Relaxed crystal structures

Sr2Pd2Sn (Fdd2), relaxed in r2SCAN+rVV10:
{"group": "Fdd2", "cell": {"a": 10.523, "b": 16.312, "c": 5.927}, "sites": [["Sr", "16b", 0.0819, 0.2016, 0], ["Pd", "16b", 0.0848, 0.1252, 0.5046], ["Sn", "8a", 0, 0, 0.2503]]}

SrCu3As2 (C2/m), relaxed in r2SCAN+rVV10:
{"group": "C2/m", "cell": {"a": 15.36, "b": 4.032, "c": 7.469, "beta": 114.18}, "sites": [["Sr", "4i", 0.144, 0, 0.0618], ["Cu", "4i", 0.0467, 0, 0.3953], ["Cu", "4i", 0.3094, 0, 0.5454], ["Cu", "4i", 0.4111, 0, 0.3601], ["As", "4i", 0.1949, 0, 0.6898], ["As", "4i", 0.4782, 0, 0.7943]]}

SrCu3As2 (P-3m1), relaxed in r2SCAN+rVV10:
{"group": "P-3m1", "cell": {"a": 4.087, "c": 7.286}, "sites": [["Sr", "1a", 0, 0, 0], ["As", "2d", "1/3", "2/3", 0.2763], ["Cu", "2d", "1/3", "2/3", 0.6289], ["Cu", "1b", 0, 0, 0.5]]}

SrCuZnAs2 (P3m1), no spin, relaxed in r2SCAN+rVV10:
{"group": "P3m1", "cell": {"a": 4.103, "c": 7.253}, "sites": [["Sr", "1a", 0, 0, 0], ["As", "1b", "1/3", "2/3", 0.2792], ["As", "1c", "2/3", "1/3", 0.7249], ["Cu", "1b", "1/3", "2/3", 0.6283], ["Zn", "1c", "2/3", "1/3", 0.3841]]}
